Relaxed structures: P4/nmm BiOBr(001) on Fd-3m MgIn2S4(100)

4 cells of BiOBr(001) on 1 of MgIn2S4(100), with [010] along [011]; the film is strained by −3.0% and −3.0% in the plane and +4.7% along its normal. The learned potential PET-MAD placed the film on the substrate, for up to three pairs of terminations. DFT then relaxed up to 6 Å on each side of the interface, with the rest of the substrate held and the rest of the film rigid, and the same atoms of each slab alone.

The interface (24 Bi, 24 Br, 14 In, 7 Mg, 24 O and 28 S atoms), relaxed in r2SCAN+rVV10:
121
Lattice="7.6116 0 0 0 7.6116 0 0 0 60.48" pbc="T T F"
S 5.643 0.516 7.675
S 2.024 3.241 8.123
In 3.841 1.773 8.447
Mg 6.57 0.063 9.813
In 1.961 3.844 10.564
S 3.935 5.583 10.566
S 7.596 5.63 10.82
S 7.507 2.088 10.927
S 3.897 1.944 10.982
In 5.653 3.881 11.18
Mg 3.842 7.392 12.221
S 1.859 3.844 13.309
In 0.074 1.936 13.511
In 0.106 5.737 13.504
S 1.84 0.024 13.591
S 5.882 7.595 13.586
S 5.902 3.853 13.655
Mg 3.806 3.806 14.862
S 0 1.8 16.135
S 0 5.811 16.135
In 1.903 0 16.207
In 5.709 0 16.207
S 3.806 1.8 16.28
S 3.806 5.811 16.28
Mg 0 3.806 17.553
S 2.006 0 18.826
S 5.606 0 18.826
In 3.806 1.903 18.899
In 3.806 5.709 18.899
S 2.006 3.806 18.971
S 5.606 3.806 18.971
Mg 0 0 20.244
S 3.818 2.062 21.523
S 7.58 2.086 21.465
S 3.791 5.633 21.515
In 1.88 3.87 21.611
In 5.69 3.893 21.606
S 7.583 5.663 21.794
Mg 3.992 0.019 22.878
In 7.555 1.859 23.952
S 1.866 0.095 24.17
S 1.735 3.718 24.206
S 5.787 3.79 24.277
S 5.816 0.148 24.5
In 7.549 5.786 24.514
Mg 3.763 2.701 25.237
In 2.017 0.005 26.741
S 0.437 5.884 26.965
S 3.448 1.729 27.371
Br 1.683 3.674 29.949
Br 5.515 3.667 29.904
Br 5.518 7.449 29.926
Br 1.694 7.454 29.968
Bi 3.61 1.762 31.545
Bi 7.398 1.763 31.575
Bi 7.399 5.549 31.556
Bi 3.613 5.55 31.576
O 1.703 1.755 32.839
O 5.502 1.758 32.847
O 3.607 3.653 32.849
O 3.604 7.467 32.84
O 7.407 7.466 32.85
O 7.402 3.654 32.858
O 1.702 5.56 32.851
O 5.503 5.554 32.859
Bi 1.701 3.656 34.13
Bi 5.503 3.655 34.147
Bi 1.7 7.464 34.123
Bi 5.505 7.464 34.131
Br 3.602 1.754 35.76
Br 7.408 1.754 35.76
Br 3.602 5.56 35.76
Br 7.408 5.56 35.76
Br 1.698 3.656 38.461
Br 5.504 3.656 38.461
Br 1.698 7.462 38.461
Br 5.504 7.462 38.461
Bi 3.602 1.755 40.082
Bi 7.408 1.755 40.082
Bi 3.602 5.56 40.082
Bi 7.408 5.56 40.082
O 1.699 1.755 41.376
O 5.504 1.755 41.376
O 3.602 3.657 41.375
O 7.408 3.657 41.375
O 1.699 5.561 41.376
O 5.504 5.561 41.376
O 3.602 7.462 41.375
O 7.408 7.462 41.375
Bi 1.7 3.658 42.668
Bi 5.505 3.658 42.668
Bi 1.7 7.463 42.668
Bi 5.505 7.463 42.668
Br 3.602 1.754 44.29
Br 7.408 1.754 44.29
Br 3.602 5.56 44.29
Br 7.408 5.56 44.29
Br 1.698 3.656 46.99
Br 5.504 3.656 46.99
Br 1.698 7.462 46.99
Br 5.504 7.462 46.99
Bi 3.601 1.756 48.599
Bi 7.407 1.756 48.599
Bi 3.601 5.562 48.599
Bi 7.407 5.562 48.599
O 1.698 1.752 49.889
O 5.504 1.752 49.889
O 3.599 3.658 49.886
O 7.405 3.658 49.886
O 1.698 5.558 49.889
O 5.504 5.558 49.889
O 3.599 7.463 49.886
O 7.405 7.463 49.886
Bi 1.694 3.654 51.175
Bi 5.5 3.654 51.175
Bi 1.694 7.46 51.175
Bi 5.5 7.46 51.175
Br 3.599 1.752 52.823
Br 7.405 1.752 52.823
Br 3.599 5.558 52.823
Br 7.405 5.558 52.823

The strained slab of P4/nmm BiOBr(001) alone (24 Bi, 24 Br and 24 O atoms), relaxed in r2SCAN+rVV10:
72
Lattice="7.6116 0 0 0 7.6116 0 0 0 36" pbc="T T F"
Br 1.701 3.653 6.55
Br 5.507 3.653 6.55
Br 1.701 7.458 6.55
Br 5.507 7.458 6.55
Bi 3.604 1.75 8.195
Bi 7.41 1.75 8.195
Bi 3.604 5.555 8.195
Bi 7.41 5.555 8.195
O 1.701 1.749 9.479
O 5.507 1.749 9.479
O 3.604 3.652 9.479
O 7.41 3.652 9.479
O 1.701 5.555 9.479
O 5.507 5.555 9.479
O 3.604 7.458 9.479
O 7.41 7.458 9.479
Bi 1.701 3.652 10.764
Bi 5.507 3.652 10.764
Bi 1.701 7.458 10.764
Bi 5.507 7.458 10.764
Br 3.604 1.749 12.388
Br 7.41 1.749 12.388
Br 3.604 5.555 12.388
Br 7.41 5.555 12.388
Br 1.701 3.651 15.089
Br 5.507 3.651 15.089
Br 1.701 7.457 15.089
Br 5.507 7.457 15.089
Bi 3.604 1.75 16.71
Bi 7.41 1.75 16.71
Bi 3.604 5.555 16.71
Bi 7.41 5.555 16.71
O 1.701 1.75 18.003
O 5.507 1.75 18.003
O 3.604 3.651 18.002
O 7.41 3.651 18.002
O 1.701 5.556 18.003
O 5.507 5.556 18.003
O 3.604 7.457 18.002
O 7.41 7.457 18.002
Bi 1.702 3.653 19.296
Bi 5.508 3.653 19.296
Bi 1.702 7.458 19.296
Bi 5.508 7.458 19.296
Br 3.604 1.749 20.918
Br 7.41 1.749 20.918
Br 3.604 5.555 20.918
Br 7.41 5.555 20.918
Br 1.701 3.651 23.618
Br 5.507 3.651 23.618
Br 1.701 7.457 23.618
Br 5.507 7.457 23.618
Bi 3.603 1.751 25.227
Bi 7.409 1.751 25.227
Bi 3.603 5.557 25.227
Bi 7.409 5.557 25.227
O 1.7 1.747 26.517
O 5.506 1.747 26.517
O 3.601 3.652 26.514
O 7.407 3.652 26.514
O 1.7 5.553 26.517
O 5.506 5.553 26.517
O 3.601 7.458 26.514
O 7.407 7.458 26.514
Bi 1.697 3.649 27.803
Bi 5.503 3.649 27.803
Bi 1.697 7.455 27.803
Bi 5.503 7.455 27.803
Br 3.601 1.747 29.45
Br 7.407 1.747 29.45
Br 3.601 5.553 29.45
Br 7.407 5.553 29.45
